Relaxed structures from a DFT study of B in place of Al at the 180° domain wall on (10-10) in wurtzite AlN

They can include metastable forms and reference structures, such as a clean host or a free molecule. Learned potentials proposed many of the starting structures, and made any amorphous part.

The defect with the wall at one place (Al215BN216), relaxed in r2SCAN+rVV10:
432
Lattice="14.9181 0 0 0 12.4148 0 -0.0006 1.5534 24.2525" pbc="T T T"
N 2.72 2.243 0.942
Al 4.64 2.242 0.948
N 7.693 2.243 0.942
Al 9.614 2.243 0.948
N 12.667 2.242 0.943
N 2.719 5.346 0.943
Al 4.64 5.346 0.948
N 7.693 5.346 0.943
Al 9.614 5.346 0.949
N 12.667 5.346 0.945
N 7.693 8.45 0.942
Al 9.614 8.45 0.949
N 2.72 8.45 0.942
Al 4.64 8.45 0.948
N 12.667 8.45 0.944
N 2.72 11.554 0.942
Al 4.64 11.554 0.948
N 7.693 11.554 0.942
Al 9.614 11.554 0.949
N 12.667 11.554 0.944
Al 14.587 2.242 0.951
Al 14.588 5.346 0.953
Al 14.587 8.45 0.951
Al 14.587 11.554 0.951
N 0.251 0.691 1.823
Al 2.14 0.691 1.809
N 5.223 0.691 1.818
Al 7.112 0.691 1.807
N 10.197 0.691 1.818
Al 12.086 0.691 1.809
N 0.251 3.793 1.823
Al 2.139 3.794 1.809
N 5.223 3.794 1.818
Al 7.112 3.794 1.808
N 10.197 3.794 1.818
Al 12.086 3.794 1.81
N 0.251 6.899 1.823
Al 2.139 6.899 1.809
N 5.223 6.898 1.818
Al 7.112 6.898 1.808
N 10.197 6.898 1.818
Al 12.086 6.898 1.81
N 0.251 10.002 1.823
Al 2.14 10.002 1.809
N 5.223 10.002 1.818
Al 7.112 10.002 1.808
N 10.197 10.002 1.818
Al 12.086 10.002 1.809
N 2.731 0.69 3.608
Al 4.626 0.691 3.614
N 7.704 0.691 3.607
Al 9.6 0.691 3.613
N 12.677 0.69 3.609
Al 14.572 0.689 3.619
N 2.73 3.793 3.61
Al 4.626 3.794 3.614
N 7.703 3.794 3.607
Al 9.6 3.794 3.614
N 12.677 3.793 3.61
Al 14.573 3.791 3.621
N 2.73 6.9 3.61
Al 4.626 6.899 3.614
N 7.703 6.899 3.607
Al 9.6 6.899 3.614
N 12.677 6.9 3.61
Al 14.573 6.901 3.621
N 2.731 10.003 3.609
Al 4.626 10.002 3.614
N 7.704 10.002 3.607
Al 9.6 10.002 3.614
N 12.677 10.003 3.609
Al 14.572 10.004 3.62
N 0.245 2.238 4.518
Al 2.144 2.24 4.507
N 5.217 2.242 4.506
Al 7.117 2.242 4.503
N 10.192 2.242 4.505
Al 12.092 2.241 4.506
N 0.246 5.346 4.508
Al 2.144 5.346 4.504
N 5.218 5.346 4.504
Al 7.117 5.346 4.502
N 10.191 5.347 4.504
Al 12.091 5.346 4.503
N 0.245 8.455 4.518
Al 2.144 8.453 4.507
N 5.217 8.451 4.506
Al 7.117 8.451 4.503
N 10.192 8.451 4.505
Al 12.092 8.451 4.506
N 0.245 11.554 4.516
Al 2.144 11.554 4.506
N 5.218 11.554 4.506
Al 7.118 11.554 4.503
N 10.191 11.554 4.505
Al 12.09 11.554 4.505
N 2.729 2.237 6.303
Al 4.629 2.24 6.3
N 7.705 2.241 6.297
Al 9.604 2.241 6.3
N 12.68 2.24 6.301
Al 14.577 2.233 6.317
N 2.732 5.347 6.298
Al 4.631 5.347 6.298
N 7.705 5.347 6.297
Al 9.603 5.347 6.297
N 12.678 5.347 6.297
Al 14.576 5.347 6.301
N 2.729 8.456 6.303
Al 4.629 8.453 6.3
N 7.705 8.452 6.297
Al 9.604 8.452 6.3
N 12.68 8.453 6.301
Al 14.577 8.46 6.317
N 2.732 11.554 6.299
Al 4.63 11.554 6.3
N 7.706 11.554 6.297
Al 9.605 11.554 6.299
N 12.678 11.554 6.299
Al 14.573 11.554 6.313
N 0.243 0.676 7.233
Al 2.14 0.685 7.202
N 5.218 0.69 7.198
Al 7.119 0.69 7.196
N 10.196 0.69 7.194
Al 12.094 0.689 7.198
N 0.247 3.794 7.197
Al 2.144 3.794 7.193
N 5.219 3.794 7.192
Al 7.117 3.794 7.192
N 10.192 3.795 7.192
Al 12.09 3.794 7.193
N 0.247 6.899 7.197
Al 2.144 6.899 7.193
N 5.219 6.899 7.192
Al 7.117 6.899 7.191
N 10.192 6.899 7.192
Al 12.09 6.899 7.193
N 0.243 10.018 7.233
Al 2.14 10.008 7.202
N 5.218 10.003 7.198
Al 7.119 10.003 7.196
N 10.196 10.004 7.194
Al 12.094 10.004 7.198
N 2.717 0.676 8.996
Al 4.623 0.684 8.991
N 7.72 0.688 8.987
Al 9.623 0.687 8.992
N 12.682 0.693 8.99
Al 14.573 0.674 9.043
N 2.735 3.793 8.986
Al 4.634 3.792 8.987
N 7.705 3.793 8.986
Al 9.605 3.794 8.986
N 12.679 3.796 8.985
Al 14.577 3.794 8.99
N 2.735 6.901 8.986
Al 4.634 6.901 8.987
N 7.705 6.9 8.986
Al 9.605 6.899 8.986
N 12.679 6.898 8.985
Al 14.577 6.899 8.99
N 2.717 10.017 8.996
Al 4.623 10.01 8.991
N 7.72 10.005 8.986
Al 9.623 10.007 8.991
N 12.682 10.001 8.99
Al 14.573 10.019 9.043
N 0.249 2.244 9.879
Al 2.138 2.241 9.871
N 5.217 2.238 9.882
Al 7.119 2.238 9.877
N 10.198 2.245 9.877
Al 12.09 2.244 9.875
N 0.249 5.347 9.882
Al 2.142 5.347 9.873
N 5.218 5.347 9.879
Al 7.114 5.347 9.875
N 10.192 5.347 9.879
Al 12.088 5.347 9.876
N 0.249 8.449 9.879
N 10.198 8.448 9.877
Al 12.09 8.449 9.875
Al 2.138 8.452 9.871
N 5.217 8.456 9.882
Al 7.119 8.456 9.877
Al 2.103 11.554 9.915
N 5.231 11.554 9.878
Al 7.123 11.554 9.874
N 10.234 11.554 9.893
Al 12.145 11.554 9.899
N 0.18 11.554 10.077
N 2.72 2.224 11.67
Al 4.616 2.234 11.679
N 7.729 2.239 11.67
Al 9.623 2.235 11.677
N 12.694 2.24 11.666
Al 14.573 2.186 11.663
N 2.733 5.347 11.669
Al 4.624 5.347 11.677
N 7.713 5.347 11.669
Al 9.604 5.347 11.677
N 12.692 5.347 11.67
Al 14.579 5.347 11.679
N 2.72 8.469 11.67
Al 4.616 8.46 11.679
N 7.729 8.455 11.67
Al 9.623 8.459 11.677
N 12.694 8.453 11.666
Al 14.573 8.508 11.662
N 2.773 11.554 11.661
Al 4.643 11.554 11.675
N 7.728 11.554 11.669
Al 9.615 11.554 11.675
N 12.895 11.554 11.671
B 14.543 11.554 11.674
N 0.166 10.188 12.44
N 0.166 12.921 12.44
N 0.231 3.761 12.532
Al 2.151 3.786 12.53
N 5.205 3.79 12.534
Al 7.13 3.791 12.532
N 10.19 3.793 12.537
Al 12.112 3.791 12.534
N 0.231 6.932 12.532
Al 2.152 6.908 12.53
N 5.205 6.904 12.534
Al 7.13 6.903 12.532
N 10.19 6.9 12.537
Al 12.112 6.902 12.534
Al 2.113 10.043 12.499
N 5.221 10.002 12.536
Al 7.134 10.003 12.533
N 10.238 10.017 12.523
Al 12.179 10.025 12.533
Al 2.113 13.065 12.5
N 5.221 13.106 12.536
Al 7.134 13.106 12.533
N 10.238 13.092 12.523
Al 12.179 13.084 12.533
Al 0.331 3.789 14.41
N 2.25 3.796 14.407
Al 5.301 3.791 14.414
N 7.222 3.793 14.411
Al 10.283 3.795 14.414
N 12.201 3.795 14.413
Al 0.331 6.905 14.41
N 2.25 6.898 14.406
Al 5.301 6.903 14.414
N 7.222 6.902 14.411
Al 10.283 6.899 14.414
N 12.201 6.899 14.413
Al 0.285 10.041 14.364
N 2.207 10.002 14.374
Al 5.307 10.006 14.411
N 7.228 10.005 14.412
Al 10.302 10.005 14.403
N 12.217 10.006 14.414
Al 0.285 13.067 14.365
N 2.207 13.106 14.375
Al 5.307 13.103 14.411
N 7.228 13.103 14.412
Al 10.302 13.104 14.403
N 12.217 13.103 14.414
Al 2.806 11.554 15.246
Al 2.817 2.232 15.254
N 4.71 2.236 15.276
Al 7.811 2.241 15.271
N 9.701 2.238 15.275
Al 12.781 2.244 15.274
N 14.667 2.226 15.256
Al 2.833 5.347 15.269
N 4.721 5.347 15.28
Al 7.804 5.347 15.271
N 9.694 5.347 15.281
Al 12.781 5.347 15.273
N 14.669 5.347 15.275
Al 12.781 8.45 15.274
Al 2.817 8.462 15.254
N 4.71 8.458 15.276
Al 7.811 8.453 15.271
N 9.701 8.456 15.275
N 14.667 8.469 15.256
N 4.701 11.554 15.272
Al 7.818 11.555 15.271
N 9.708 11.554 15.275
Al 12.776 11.554 15.289
N 14.654 11.554 15.294
Al 0.345 2.234 17.06
N 2.24 2.239 17.06
Al 5.315 2.242 17.071
N 7.213 2.243 17.068
Al 10.293 2.242 17.074
N 12.189 2.243 17.072
Al 0.348 5.347 17.071
N 2.242 5.347 17.068
Al 5.318 5.347 17.075
N 7.214 5.347 17.071
Al 10.292 5.347 17.076
N 12.188 5.347 17.072
Al 0.345 8.46 17.06
N 2.24 8.456 17.06
Al 5.315 8.453 17.071
N 7.213 8.451 17.068
Al 10.293 8.453 17.074
N 12.189 8.452 17.072
Al 0.345 11.555 17.075
N 2.24 11.555 17.057
Al 5.312 11.555 17.068
N 7.212 11.555 17.066
Al 10.29 11.555 17.077
N 12.183 11.555 17.081
Al 2.827 3.792 17.957
N 4.727 3.794 17.964
Al 7.801 3.795 17.963
N 9.701 3.794 17.965
Al 12.776 3.795 17.964
N 14.675 3.791 17.956
Al 2.827 6.903 17.957
N 4.727 6.901 17.964
Al 7.801 6.9 17.963
N 9.701 6.901 17.965
Al 12.776 6.9 17.964
N 14.675 6.904 17.956
Al 2.827 10.005 17.957
N 4.727 10.004 17.964
Al 7.799 10.003 17.963
N 9.698 10.003 17.967
Al 12.775 10.002 17.969
N 14.673 10.003 17.966
Al 2.827 13.104 17.957
N 4.727 13.105 17.964
Al 7.799 13.106 17.963
N 9.698 13.107 17.967
Al 12.775 13.107 17.969
N 14.673 13.106 17.966
Al 0.343 3.794 19.756
N 2.242 3.794 19.754
Al 5.314 3.795 19.759
N 7.214 3.796 19.758
Al 10.288 3.795 19.761
N 12.188 3.795 19.759
Al 0.343 6.901 19.756
N 2.242 6.901 19.754
Al 5.314 6.9 19.759
N 7.214 6.9 19.758
Al 10.288 6.9 19.761
N 12.188 6.9 19.759
Al 0.343 10.003 19.761
N 2.242 10.004 19.755
Al 5.314 10.004 19.76
N 7.214 10.003 19.759
Al 10.287 10.003 19.763
N 12.187 10.002 19.763
Al 0.343 13.107 19.761
N 2.242 13.106 19.754
Al 5.314 13.106 19.76
N 7.214 13.107 19.759
Al 10.287 13.107 19.762
N 12.186 13.107 19.763
Al 2.833 2.243 20.647
Al 7.805 2.244 20.65
Al 2.832 5.348 20.646
Al 7.805 5.348 20.65
Al 2.832 8.452 20.648
Al 2.833 11.555 20.648
N 4.728 2.243 20.655
N 9.701 2.244 20.657
Al 12.779 2.244 20.652
N 14.674 2.244 20.656
N 4.728 5.348 20.654
N 9.702 5.348 20.656
Al 12.779 5.348 20.65
N 14.675 5.348 20.651
N 4.728 8.452 20.655
Al 7.805 8.451 20.65
N 9.701 8.451 20.657
Al 12.779 8.451 20.652
N 14.675 8.451 20.656
N 4.728 11.555 20.656
Al 7.805 11.555 20.65
N 9.701 11.555 20.657
Al 12.778 11.555 20.653
N 14.674 11.555 20.657
N 2.236 2.244 22.444
N 7.208 2.244 22.445
N 12.181 2.244 22.447
N 2.236 5.348 22.442
N 7.208 5.348 22.445
N 12.182 5.348 22.446
N 2.236 8.451 22.444
N 7.208 8.451 22.446
N 12.182 8.451 22.448
N 2.236 11.555 22.444
N 7.208 11.555 22.446
N 12.181 11.555 22.448
Al 0.347 2.244 22.456
Al 5.319 2.244 22.455
Al 10.293 2.244 22.457
Al 0.347 5.348 22.454
Al 5.319 5.348 22.455
Al 10.293 5.348 22.456
Al 0.347 8.451 22.457
Al 5.319 8.451 22.456
Al 10.293 8.451 22.457
Al 0.347 11.555 22.457
Al 5.319 11.555 22.456
Al 10.292 11.555 22.457
Al 2.818 3.796 23.314
N 4.738 3.796 23.321
Al 7.791 3.796 23.315
N 9.711 3.796 23.321
Al 12.765 3.796 23.317
N 14.685 3.796 23.322
Al 2.817 6.899 23.315
N 4.738 6.899 23.321
Al 7.791 6.899 23.316
N 9.711 6.899 23.322
Al 12.765 6.899 23.318
N 14.686 6.899 23.324
Al 2.818 10.003 23.315
N 4.738 10.003 23.321
Al 7.791 10.003 23.316
N 9.711 10.003 23.322
Al 12.764 10.003 23.318
N 14.685 10.003 23.323
Al 2.818 13.107 23.315
N 4.738 13.107 23.321
Al 7.791 13.107 23.315
N 9.711 13.107 23.322
Al 12.764 13.107 23.317
N 14.685 13.107 23.323

The defect with the wall at one place (Al215BN216), relaxed in r2SCAN+rVV10:
432
Lattice="14.9181 0 0 0 12.4148 0 -0.0006 1.5534 24.2525" pbc="T T T"
N 2.719 2.242 0.942
Al 4.64 2.242 0.948
N 7.693 2.243 0.942
Al 9.614 2.243 0.949
N 12.667 2.242 0.943
N 2.719 5.346 0.943
Al 4.639 5.346 0.949
N 7.693 5.346 0.943
Al 9.614 5.346 0.949
N 12.667 5.346 0.944
N 7.693 8.45 0.942
Al 9.614 8.45 0.949
N 2.719 8.45 0.943
Al 4.64 8.45 0.949
N 12.667 8.45 0.943
N 2.72 11.554 0.942
Al 4.64 11.554 0.948
N 7.693 11.554 0.942
Al 9.613 11.554 0.949
N 12.666 11.554 0.943
Al 14.587 2.242 0.95
Al 14.587 5.346 0.952
Al 14.587 8.45 0.951
Al 14.587 11.554 0.95
N 0.251 0.69 1.822
Al 2.139 0.691 1.809
N 5.223 0.691 1.818
Al 7.112 0.691 1.807
N 10.197 0.691 1.818
Al 12.086 0.691 1.808
N 0.251 3.793 1.823
Al 2.139 3.794 1.81
N 5.223 3.794 1.819
Al 7.112 3.794 1.807
N 10.197 3.794 1.818
Al 12.086 3.794 1.809
N 0.251 6.899 1.823
Al 2.139 6.899 1.81
N 5.223 6.898 1.819
Al 7.112 6.898 1.807
N 10.197 6.898 1.818
Al 12.086 6.899 1.809
N 0.251 10.002 1.823
Al 2.139 10.002 1.809
N 5.223 10.002 1.819
Al 7.112 10.002 1.807
N 10.197 10.002 1.818
Al 12.085 10.002 1.809
N 2.729 0.69 3.609
Al 4.625 0.69 3.614
N 7.703 0.691 3.607
Al 9.599 0.691 3.613
N 12.676 0.69 3.608
Al 14.571 0.689 3.619
N 2.729 3.793 3.61
Al 4.625 3.794 3.614
N 7.702 3.794 3.607
Al 9.599 3.794 3.613
N 12.676 3.793 3.609
Al 14.572 3.791 3.62
N 2.729 6.9 3.61
Al 4.625 6.899 3.614
N 7.702 6.899 3.607
Al 9.599 6.899 3.614
N 12.676 6.9 3.609
Al 14.572 6.902 3.62
N 2.729 10.003 3.609
Al 4.625 10.002 3.614
N 7.703 10.002 3.607
Al 9.599 10.002 3.613
N 12.676 10.003 3.608
Al 14.571 10.004 3.619
N 0.244 2.237 4.518
Al 2.143 2.24 4.508
N 5.216 2.242 4.506
Al 7.116 2.242 4.503
N 10.191 2.242 4.505
Al 12.091 2.241 4.506
N 0.245 5.346 4.507
Al 2.143 5.346 4.504
N 5.216 5.346 4.504
Al 7.116 5.346 4.502
N 10.19 5.346 4.503
Al 12.09 5.346 4.502
N 0.244 8.456 4.518
Al 2.143 8.453 4.508
N 5.216 8.451 4.506
Al 7.116 8.451 4.503
N 10.191 8.451 4.505
Al 12.091 8.451 4.506
N 0.244 11.554 4.517
Al 2.143 11.554 4.507
N 5.217 11.554 4.506
Al 7.116 11.554 4.503
N 10.19 11.554 4.505
Al 12.089 11.554 4.505
N 2.727 2.237 6.304
Al 4.627 2.24 6.3
N 7.703 2.241 6.297
Al 9.602 2.241 6.299
N 12.678 2.24 6.3
Al 14.576 2.232 6.317
N 2.731 5.346 6.298
Al 4.629 5.346 6.298
N 7.703 5.347 6.296
Al 9.601 5.347 6.296
N 12.677 5.346 6.296
Al 14.575 5.346 6.3
N 2.727 8.456 6.303
Al 4.627 8.453 6.3
N 7.703 8.452 6.297
Al 9.602 8.452 6.299
N 12.678 8.453 6.3
Al 14.576 8.461 6.317
N 2.73 11.554 6.3
Al 4.628 11.554 6.3
N 7.704 11.554 6.297
Al 9.603 11.554 6.298
N 12.676 11.554 6.298
Al 14.572 11.554 6.313
N 0.241 0.675 7.235
Al 2.138 0.685 7.204
N 5.215 0.69 7.199
Al 7.117 0.69 7.196
N 10.194 0.689 7.194
Al 12.092 0.689 7.198
N 0.245 3.794 7.196
Al 2.142 3.793 7.194
N 5.217 3.794 7.192
Al 7.115 3.794 7.191
N 10.19 3.794 7.191
Al 12.088 3.794 7.192
N 0.245 6.899 7.195
Al 2.142 6.9 7.194
N 5.217 6.899 7.192
Al 7.115 6.899 7.191
N 10.19 6.899 7.191
Al 12.088 6.899 7.192
N 0.241 10.018 7.235
Al 2.138 10.009 7.204
N 5.215 10.003 7.198
Al 7.117 10.003 7.196
N 10.194 10.004 7.194
Al 12.092 10.004 7.198
N 2.713 0.676 8.999
Al 4.619 0.684 8.99
N 7.718 0.688 8.986
Al 9.62 0.686 8.99
N 12.68 0.693 8.989
Al 14.57 0.675 9.044
N 2.732 3.792 8.986
Al 4.631 3.792 8.985
N 7.702 3.793 8.984
Al 9.602 3.794 8.984
N 12.677 3.796 8.983
Al 14.574 3.794 8.987
N 2.733 6.901 8.986
Al 4.631 6.901 8.985
N 7.702 6.9 8.984
Al 9.602 6.899 8.984
N 12.677 6.897 8.983
Al 14.574 6.899 8.987
N 2.713 10.018 8.998
Al 4.619 10.01 8.99
N 7.718 10.005 8.986
Al 9.62 10.007 8.99
N 12.68 10 8.989
Al 14.57 10.019 9.044
N 0.246 2.246 9.878
Al 2.137 2.241 9.879
N 5.215 2.238 9.881
Al 7.119 2.238 9.88
N 10.196 2.245 9.877
Al 12.09 2.245 9.877
N 0.246 5.347 9.879
Al 2.142 5.347 9.877
N 5.217 5.347 9.879
Al 7.115 5.347 9.878
N 10.19 5.347 9.878
Al 12.088 5.347 9.878
N 0.246 8.448 9.877
N 10.196 8.448 9.877
Al 12.09 8.448 9.877
Al 2.137 8.452 9.879
N 5.214 8.456 9.881
Al 7.119 8.455 9.88
Al 2.104 11.554 9.926
N 5.228 11.554 9.878
Al 7.122 11.554 9.877
N 10.233 11.554 9.895
Al 12.147 11.554 9.902
N 0.176 11.554 10.086
N 2.712 2.225 11.675
Al 4.62 2.235 11.674
N 7.718 2.24 11.671
Al 9.622 2.236 11.672
N 12.681 2.241 11.666
Al 14.573 2.189 11.656
N 2.725 5.347 11.672
Al 4.628 5.347 11.671
N 7.705 5.347 11.67
Al 9.605 5.347 11.672
N 12.681 5.347 11.671
Al 14.579 5.347 11.671
N 2.712 8.469 11.675
Al 4.62 8.459 11.674
N 7.718 8.454 11.671
Al 9.622 8.458 11.672
N 12.681 8.452 11.666
Al 14.572 8.504 11.656
N 2.768 11.554 11.668
Al 4.647 11.554 11.67
N 7.715 11.554 11.669
Al 9.611 11.554 11.671
N 12.882 11.554 11.67
B 14.544 11.554 11.67
Al 2.101 10.045 12.532
Al 12.146 10.022 12.547
N 0.176 10.181 12.458
N 0.176 12.928 12.459
Al 2.101 13.064 12.532
Al 12.146 13.086 12.547
N 0.24 3.764 12.554
Al 2.135 3.786 12.556
N 5.215 3.791 12.56
Al 7.114 3.791 12.556
N 10.196 3.793 12.564
Al 12.092 3.792 12.558
N 0.24 6.929 12.554
Al 2.135 6.907 12.556
N 5.215 6.903 12.56
Al 7.114 6.902 12.556
N 10.196 6.9 12.564
Al 12.092 6.902 12.558
N 5.228 10.002 12.563
Al 7.119 10.002 12.559
N 10.234 10.017 12.556
N 5.228 13.107 12.563
Al 7.119 13.107 12.559
N 10.234 13.092 12.556
N 2.738 3.794 14.347
N 2.738 6.9 14.347
N 2.722 10.009 14.328
N 7.724 10.004 14.348
Al 14.568 10.044 14.316
N 2.722 13.1 14.328
N 7.725 13.105 14.348
Al 14.568 13.065 14.316
Al 4.626 3.793 14.36
N 7.711 3.794 14.351
Al 9.601 3.794 14.361
N 12.685 3.794 14.352
Al 14.571 3.787 14.352
Al 4.626 6.901 14.36
N 7.711 6.9 14.351
Al 9.601 6.9 14.361
N 12.685 6.9 14.352
Al 14.571 6.907 14.352
Al 4.617 10.005 14.352
Al 9.617 10.006 14.354
N 12.688 10.008 14.352
Al 4.617 13.104 14.352
Al 9.617 13.103 14.354
N 12.688 13.101 14.352
N 0.235 2.217 15.185
Al 2.153 2.236 15.203
N 5.205 2.238 15.221
Al 7.129 2.239 15.216
N 10.185 2.242 15.222
Al 12.105 2.239 15.216
N 0.236 5.347 15.211
Al 2.156 5.347 15.212
N 5.207 5.347 15.222
Al 7.128 5.347 15.218
N 10.181 5.347 15.224
Al 12.101 5.347 15.218
N 0.235 8.477 15.185
Al 2.153 8.458 15.203
N 5.205 8.456 15.221
Al 7.129 8.455 15.216
N 10.185 8.452 15.222
Al 12.105 8.455 15.216
N 0.236 11.554 15.226
Al 2.15 11.554 15.214
N 5.204 11.554 15.22
Al 7.131 11.554 15.215
N 10.186 11.554 15.228
Al 12.102 11.554 15.223
Al 0.327 2.234 17.079
N 2.247 2.241 17.083
Al 5.305 2.242 17.1
N 7.225 2.243 17.095
Al 10.28 2.242 17.101
N 12.2 2.242 17.096
Al 0.332 5.347 17.093
N 2.251 5.347 17.091
Al 5.304 5.347 17.102
N 7.225 5.347 17.097
Al 10.279 5.347 17.103
N 12.199 5.347 17.097
Al 0.327 8.46 17.079
N 2.247 8.453 17.083
Al 5.305 8.452 17.1
N 7.225 8.451 17.095
Al 10.28 8.452 17.101
N 12.2 8.453 17.096
Al 0.331 11.555 17.099
N 2.253 11.555 17.092
Al 5.303 11.555 17.099
N 7.224 11.555 17.095
Al 10.279 11.555 17.105
N 12.198 11.555 17.101
Al 2.831 3.793 17.952
N 4.72 3.794 17.968
Al 7.807 3.795 17.959
N 9.696 3.794 17.97
Al 12.781 3.794 17.957
N 14.669 3.79 17.956
Al 2.831 6.902 17.952
N 4.72 6.901 17.968
Al 7.807 6.9 17.959
N 9.696 6.9 17.97
Al 12.781 6.9 17.957
N 14.669 6.904 17.956
Al 2.832 10.002 17.955
N 4.721 10.003 17.97
Al 7.807 10.003 17.959
N 9.695 10.002 17.972
Al 12.78 10.003 17.961
N 14.668 10.003 17.968
Al 2.832 13.107 17.955
N 4.721 13.107 17.97
Al 7.807 13.106 17.959
N 9.695 13.107 17.972
Al 12.78 13.106 17.961
N 14.668 13.106 17.967
Al 0.346 3.793 19.758
N 2.243 3.795 19.754
Al 5.318 3.795 19.765
N 7.215 3.795 19.759
Al 10.293 3.795 19.767
N 12.19 3.795 19.758
Al 0.346 6.902 19.758
N 2.242 6.901 19.754
Al 5.318 6.9 19.765
N 7.215 6.9 19.759
Al 10.293 6.9 19.767
N 12.19 6.9 19.758
Al 0.346 10.002 19.764
N 2.243 10.002 19.756
Al 5.318 10.003 19.766
N 7.215 10.003 19.759
Al 10.292 10.003 19.768
N 12.189 10.003 19.761
Al 0.346 13.107 19.764
N 2.243 13.107 19.756
Al 5.318 13.107 19.766
N 7.215 13.107 19.759
Al 10.292 13.107 19.768
N 12.189 13.107 19.761
Al 2.832 2.244 20.647
Al 7.805 2.244 20.649
Al 12.779 2.244 20.649
Al 2.831 5.347 20.645
Al 7.805 5.348 20.649
Al 12.779 5.348 20.648
N 14.676 5.348 20.65
Al 2.832 8.451 20.647
Al 7.805 8.451 20.649
Al 12.779 8.451 20.65
Al 2.832 11.555 20.647
Al 7.805 11.555 20.649
N 4.729 2.244 20.656
N 9.702 2.244 20.658
N 14.675 2.244 20.655
N 4.728 5.347 20.655
N 9.703 5.348 20.657
N 4.729 8.451 20.657
N 9.702 8.451 20.658
N 14.675 8.45 20.655
N 4.729 11.555 20.657
N 9.702 11.555 20.658
Al 12.779 11.555 20.65
N 14.676 11.555 20.655
N 2.236 2.244 22.444
N 7.208 2.244 22.446
N 12.182 2.244 22.446
N 2.236 5.348 22.443
N 7.208 5.348 22.445
N 12.183 5.348 22.445
N 2.236 8.451 22.445
N 7.208 8.451 22.446
N 12.182 8.451 22.447
N 2.236 11.555 22.445
N 7.208 11.555 22.446
N 12.182 11.555 22.447
Al 0.348 2.244 22.456
Al 5.32 2.244 22.457
Al 10.294 2.244 22.458
Al 0.348 5.348 22.454
Al 5.319 5.348 22.456
Al 10.294 5.348 22.457
Al 0.348 8.451 22.457
Al 5.32 8.451 22.457
Al 10.294 8.451 22.459
Al 0.348 11.555 22.457
Al 5.32 11.555 22.457
Al 10.294 11.555 22.458
Al 2.818 3.796 23.314
N 4.738 3.796 23.321
Al 7.791 3.796 23.315
N 9.712 3.796 23.322
Al 12.765 3.796 23.316
N 14.686 3.796 23.322
Al 2.817 6.899 23.315
N 4.738 6.899 23.322
Al 7.791 6.899 23.316
N 9.712 6.899 23.322
Al 12.765 6.899 23.317
N 14.686 6.899 23.323
Al 2.818 10.003 23.315
N 4.738 10.003 23.322
Al 7.791 10.003 23.316
N 9.712 10.003 23.322
Al 12.765 10.003 23.317
N 14.686 10.003 23.323
Al 2.818 13.107 23.315
N 4.738 13.107 23.322
Al 7.791 13.107 23.315
N 9.712 13.107 23.322
Al 12.765 13.107 23.316
N 14.685 13.107 23.323
